Relaxed structures: HgInGa4Se8

Biaxial strain was applied to HgInGa4Se8 in the (001) plane. Positive strain is tensile. The atoms and the rest of the lattice relaxed, so that the only stress is the imposed one.

HgInGa4Se8 (P-42m), relaxed in r2SCAN (VASP):
{"group": "P-42m", "cell": {"a": 5.627, "c": 11.804}, "sites": [["Ga", "4m", 0, 0.5, 0.2499], ["Hg", "1a", 0, 0, 0], ["In", "1b", 0.5, 0.5, 0.5], ["Se", "4n", 0.2262, 0.2262, 0.3759], ["Se", "4n", 0.2756, 0.2756, 0.8695]]}

HgInGa4Se8 (P-42m), relaxed in PBEsol (VASP):
{"group": "P-42m", "cell": {"a": 5.577, "c": 11.591}, "sites": [["Ga", "4m", 0, 0.5, 0.2479], ["Hg", "1a", 0, 0, 0], ["In", "1b", 0.5, 0.5, 0.5], ["Se", "4n", 0.2193, 0.2193, 0.3766], ["Se", "4n", 0.2825, 0.2825, 0.8753]]}

HgInGa4Se8 (P-42m), -1% biaxial strain in the (001) plane, relaxed in r2SCAN (VASP):
{"group": "P-42m", "cell": {"a": 5.571, "c": 12.135}, "sites": [["Ga", "4m", 0, 0.5, 0.2428], ["Hg", "1a", 0, 0, 0], ["In", "1b", 0.5, 0.5, 0.5], ["Se", "4n", 0.2227, 0.2227, 0.3631], ["Se", "4n", 0.28, 0.28, 0.8755]]}

HgInGa4Se8 (P-42m), -1% biaxial strain in the (001) plane, relaxed in PBEsol (VASP):
{"group": "P-42m", "cell": {"a": 5.519, "c": 11.8}, "sites": [["Ga", "4m", 0, 0.5, 0.2456], ["Hg", "1a", 0, 0, 0], ["In", "1b", 0.5, 0.5, 0.5], ["Se", "4n", 0.2162, 0.2162, 0.3717], ["Se", "4n", 0.285, 0.285, 0.8771]]}

HgInGa4Se8 (P-42m), -0.5% biaxial strain in the (001) plane, relaxed in r2SCAN (VASP):
{"group": "P-42m", "cell": {"a": 5.599, "c": 11.881}, "sites": [["Ga", "4m", 0, 0.5, 0.2496], ["Hg", "1a", 0, 0, 0], ["In", "1b", 0.5, 0.5, 0.5], ["Se", "4n", 0.2255, 0.2255, 0.3751], ["Se", "4n", 0.2763, 0.2763, 0.8698]]}

HgInGa4Se8 (P-42m), -0.5% biaxial strain in the (001) plane, relaxed in PBEsol (VASP):
{"group": "P-42m", "cell": {"a": 5.547, "c": 11.686}, "sites": [["Ga", "4m", 0, 0.5, 0.2473], ["Hg", "1a", 0, 0, 0], ["In", "1b", 0.5, 0.5, 0.5], ["Se", "4n", 0.2177, 0.2177, 0.375], ["Se", "4n", 0.2836, 0.2836, 0.8758]]}

HgInGa4Se8 (P-42m), +0.5% biaxial strain in the (001) plane, relaxed in r2SCAN (VASP):
{"group": "P-42m", "cell": {"a": 5.656, "c": 11.728}, "sites": [["Ga", "4m", 0, 0.5, 0.2501], ["Hg", "1a", 0, 0, 0], ["In", "1b", 0.5, 0.5, 0.5], ["Se", "4n", 0.227, 0.227, 0.3765], ["Se", "4n", 0.2749, 0.2749, 0.8694]]}

HgInGa4Se8 (P-42m), +0.5% biaxial strain in the (001) plane, relaxed in PBEsol (VASP):
{"group": "P-42m", "cell": {"a": 5.603, "c": 11.517}, "sites": [["Ga", "4m", 0, 0.5, 0.2481], ["Hg", "1a", 0, 0, 0], ["In", "1b", 0.5, 0.5, 0.5], ["Se", "4n", 0.2201, 0.2201, 0.3773], ["Se", "4n", 0.282, 0.282, 0.8753]]}

HgInGa4Se8 (P-42m), +1% biaxial strain in the (001) plane, relaxed in r2SCAN (VASP):
{"group": "P-42m", "cell": {"a": 5.684, "c": 11.649}, "sites": [["Ga", "4m", 0, 0.5, 0.2501], ["Hg", "1a", 0, 0, 0], ["In", "1b", 0.5, 0.5, 0.5], ["Se", "4n", 0.2274, 0.2274, 0.3768], ["Se", "4n", 0.2744, 0.2744, 0.8694]]}

HgInGa4Se8 (P-42m), +1% biaxial strain in the (001) plane, relaxed in PBEsol (VASP):
{"group": "P-42m", "cell": {"a": 5.631, "c": 11.436}, "sites": [["Ga", "4m", 0, 0.5, 0.2483], ["Hg", "1a", 0, 0, 0], ["In", "1b", 0.5, 0.5, 0.5], ["Se", "4n", 0.221, 0.221, 0.378], ["Se", "4n", 0.2813, 0.2813, 0.8752]]}

HgInGa4Se8 (P-42m), +1% biaxial strain in the (001) plane, other dimensions held, relaxed in r2SCAN (VASP):
{"group": "P-42m", "cell": {"a": 5.684, "c": 11.8}, "sites": [["Ga", "4m", 0, 0.5, 0.2502], ["Hg", "1a", 0, 0, 0], ["In", "1b", 0.5, 0.5, 0.5], ["Se", "4n", 0.2287, 0.2287, 0.3758], ["Se", "4n", 0.273, 0.273, 0.8683]]}

HgInGa4Se8 (P-42m), +1% biaxial strain in the (001) plane, other dimensions held, relaxed in PBEsol (VASP):
{"group": "P-42m", "cell": {"a": 5.631, "c": 11.596}, "sites": [["Ga", "4m", 0, 0.5, 0.2485], ["Hg", "1a", 0, 0, 0], ["In", "1b", 0.5, 0.5, 0.5], ["Se", "4n", 0.2223, 0.2223, 0.3769], ["Se", "4n", 0.2797, 0.2797, 0.8738]]}
